Relaxed point defects in Sc2Si2O7 (P41212)

Each is one defect in a periodic cell, named by the atoms that it adds and removes. Nearby atoms may have rearranged, and its site needn't be the most stable one. Unless it was free, the lattice is the bulk crystal's, which may come from another functional.

F in place of one O atom (FO55Sc16Si16, charge -1), loosely relaxed in r2SCAN:
88
Lattice="6.365 6.365 0 -6.365 6.365 0 0 0 11.6231" pbc="T T T"
O 2.015 8.369 0.014
O 2.032 5.447 0.51
O -4.325 5.462 0.549
O -0.361 4.209 0.831
O -0.355 10.578 0.84
Sc -2.346 5.442 1.349
Sc 3.998 5.44 1.332
Si 0.658 5.396 1.364
O -0.439 6.587 1.395
O 5.916 6.597 1.403
Si 0.647 11.77 1.38
O -2.727 3.412 1.509
Si -3.817 8.579 1.513
Si 2.537 8.589 1.539
O -2.72 9.769 1.466
Sc -0.822 2.257 1.561
Sc -0.806 8.619 1.56
O -2.806 7.397 2.066
O 3.542 7.394 2.073
O 1.165 2.286 2.357
O 1.16 8.655 2.391
O 1.181 5.183 2.895
O 1.155 11.536 2.906
O -2.317 5.193 3.436
O 4.05 5.195 3.404
O -1.052 2.823 3.725
O -1.051 9.201 3.775
Si -2.246 3.815 4.29
O -0.264 6.834 4.345
Sc 4.057 7.147 4.268
Sc -2.294 7.182 4.263
O -3.445 9.113 4.29
O 2.932 9.078 4.313
Si -2.252 10.21 4.309
O -0.283 0.443 4.378
Si -5.448 5.724 4.418
Si 0.916 5.735 4.407
Sc 0.889 2.383 4.465
Sc 0.893 8.721 4.516
O -4.27 6.753 4.926
O 2.102 6.729 4.982
O 0.817 4.371 5.267
O 0.883 10.723 5.29
O -2.035 4.354 5.808
O 4.28 4.451 5.802
O -2.12 7.237 6.308
O 4.305 7.236 6.351
O 0.265 2.164 6.586
O 0.364 8.517 6.672
Sc -4.07 7.273 7.104
Si -0.675 0.95 7.178
O 2.548 2.94 7.238
O -5.891 6.172 7.154
Sc 2.365 7.215 7.194
Si -1.194 8.234 7.236
Si -2.54 4.131 7.338
F 0.613 6.082 7.281
O 2.745 9.283 7.328
Sc 0.852 4.076 7.358
Si -2.4 10.262 7.362
Sc 0.853 10.514 7.4
O 2.854 5.204 7.92
O -3.585 5.3 7.879
O -1.16 4.092 8.187
O -1.079 10.821 8.302
O -1.144 1.181 8.72
O -1.143 7.515 8.71
O -4.046 7.507 9.22
O 2.332 7.51 9.271
O 1.049 3.514 9.575
O 1.059 9.899 9.568
Sc 2.312 5.496 9.994
Si 2.245 2.505 10.089
O -2.931 3.633 10.143
O 3.464 3.566 10.088
Sc -4.064 5.555 10.072
Si 2.248 8.894 10.113
O 0.266 5.888 10.198
Si -0.917 6.999 10.217
Si 5.428 6.997 10.239
Sc -0.896 3.996 10.261
Sc -0.883 10.389 10.28
O 0.291 12.313 10.269
O -2.115 5.999 10.784
O 4.246 5.975 10.784
O -0.905 2.01 11.096
O -0.84 8.365 11.097
O -4.341 8.331 11.612

F in place of one O atom (FO55Sc16Si16, atomic moments summing to 0.6 μB), loosely relaxed in r2SCAN:
88
Lattice="6.365 6.365 0 -6.365 6.365 0 0 0 11.6231" pbc="T T T"
O 2.014 8.364 0
O -4.341 5.47 0.537
O 2.024 5.461 0.527
O -0.361 4.211 0.828
O -0.361 10.579 0.838
Sc -2.359 5.442 1.339
Sc 3.995 5.448 1.345
Si 0.646 5.399 1.379
O -0.448 6.592 1.398
O 5.909 6.597 1.401
Si 0.641 11.772 1.381
O -2.727 3.413 1.494
Si -3.822 8.586 1.513
Si 2.54 8.589 1.523
O -2.726 9.777 1.484
Sc -0.819 2.262 1.557
Sc -0.814 8.624 1.567
O -2.815 7.399 2.064
O 3.542 7.398 2.073
O 1.163 2.286 2.362
O 1.162 8.655 2.375
O 1.168 5.175 2.909
O 1.157 11.536 2.905
O -2.315 5.192 3.425
O 4.051 5.201 3.426
O -1.046 2.823 3.728
O -1.05 9.191 3.752
Sc -2.296 7.167 4.229
Si -2.24 3.819 4.284
Sc 4.068 7.169 4.254
O -3.44 9.104 4.309
O 2.936 9.085 4.312
Si -2.245 10.196 4.29
O -0.271 0.45 4.389
Si -5.443 5.72 4.417
Si 0.923 5.731 4.423
O -0.261 6.83 4.366
Sc 0.894 2.376 4.452
Sc 0.906 8.722 4.464
O -4.26 6.738 4.945
O 2.111 6.733 4.988
O 0.849 4.366 5.295
O 0.879 10.713 5.285
O -2.015 4.362 5.8
O 4.334 4.394 5.804
O -2.11 7.221 6.303
O 4.322 7.254 6.343
O 0.333 2.145 6.629
O 0.395 8.498 6.666
Sc -4.073 7.263 7.121
Si -0.668 0.957 7.189
O -5.922 6.142 7.198
Sc 2.365 7.266 7.179
Si -1.094 8.077 7.222
O 2.666 2.941 7.299
Si -2.527 4.149 7.327
Si 3.869 4.065 7.343
F 0.585 6.091 7.286
O 2.752 9.305 7.315
Sc 0.837 4.073 7.375
Sc 0.88 10.5 7.38
O -3.575 5.315 7.867
O 2.851 5.286 7.894
O -1.149 4.099 8.179
O -1.111 10.559 8.235
O -1.174 1.178 8.719
O -1.17 7.519 8.728
O -4.062 7.518 9.227
O 2.314 7.52 9.256
O 1.047 3.531 9.557
O 1.049 9.906 9.559
Sc 2.289 5.53 10.047
Si 2.24 2.523 10.092
O -2.934 3.638 10.124
O 3.444 3.606 10.104
Sc -4.081 5.554 10.072
Si 2.242 8.902 10.104
O 0.255 5.9 10.204
Si -0.932 6.998 10.246
Si 5.417 7.002 10.24
O 0.258 12.288 10.225
Sc -0.902 3.993 10.27
Sc -0.893 10.372 10.31
O -2.129 5.998 10.79
O 4.233 5.985 10.788
O -0.893 2.014 11.092
O -0.863 8.374 11.101
O -4.347 8.348 11.612

F in place of one O atom (FO55Sc16Si16, charge +1), loosely relaxed in r2SCAN:
88
Lattice="6.365 6.365 0 -6.365 6.365 0 0 0 11.6231" pbc="T T T"
O -4.342 5.538 0.524
O 2.02 5.493 0.513
O -0.36 4.214 0.823
O -0.342 10.591 0.822
Sc -2.383 5.47 1.336
Sc 4.004 5.48 1.298
Si 0.647 5.4 1.368
O -0.452 6.591 1.416
O 5.898 6.609 1.39
Si 0.645 11.8 1.375
Sc -0.824 2.268 1.531
O -2.734 3.434 1.477
Sc -0.772 8.625 1.525
Si 2.539 8.603 1.509
O -2.728 9.792 1.48
O 3.549 7.415 2.054
O -2.761 7.411 2.23
Si -3.661 8.768 2.276
O 1.121 2.245 2.398
O 1.171 8.665 2.38
O 1.209 5.149 2.886
O -5.172 5.22 2.896
O -2.28 5.154 3.426
O 4.155 5.222 3.397
O -1.056 2.788 3.764
O -1.022 9.155 3.761
O -3.46 9.199 3.961
Sc 4.1 7.178 4.236
Si -2.16 10.221 4.24
Si -2.241 3.798 4.305
Sc -2.178 7.023 4.299
O 2.937 9.075 4.331
O -0.236 0.451 4.428
Si -5.392 5.74 4.421
Si 1.002 5.686 4.412
O -0.194 6.774 4.405
Sc 0.805 2.346 4.544
Sc 0.926 8.721 4.473
O 2.178 6.692 4.964
O -4.211 6.782 4.961
O 0.912 4.318 5.277
O 0.903 10.725 5.27
O 4.274 4.291 5.779
O -2.018 4.388 5.806
O 4.34 7.217 6.331
O -2.017 7.266 6.346
O 0.322 2.149 6.649
O 0.366 8.51 6.631
Si -0.659 0.937 7.196
O -5.907 6.129 7.217
O 0.45 6.132 7.213
Sc -4.003 7.254 7.172
Si -0.637 7.329 7.202
Sc 2.375 7.266 7.152
O 2.699 2.918 7.299
Si -2.55 4.133 7.333
Si 3.795 4.112 7.33
O 2.73 9.302 7.292
Sc 0.786 4.109 7.376
Sc 0.815 10.456 7.366
O -3.556 5.319 7.882
O 2.8 5.306 7.874
O -1.176 4.076 8.184
O -1.179 10.428 8.155
O 5.166 7.534 8.71
O -1.185 7.552 8.716
O 2.289 7.527 9.239
O -4.073 7.517 9.264
O 1.021 3.56 9.508
O 1.032 9.908 9.535
Si 2.21 2.566 10.028
O -2.955 3.634 10.124
O 3.412 3.625 10.123
Sc -4.101 5.53 10.062
Sc 2.258 5.565 10.054
Si 2.218 8.902 10.093
O 0.229 5.907 10.206
Si -0.96 7.004 10.234
Si 5.408 7 10.228
O 0.233 12.267 10.196
Sc -0.928 4 10.273
Sc -0.912 10.356 10.259
O -2.149 6.001 10.79
O 4.218 5.996 10.776
O -0.883 2.016 11.077
O -0.884 8.381 11.087
F 1.883 2.089 11.539
O 1.984 8.376 11.618
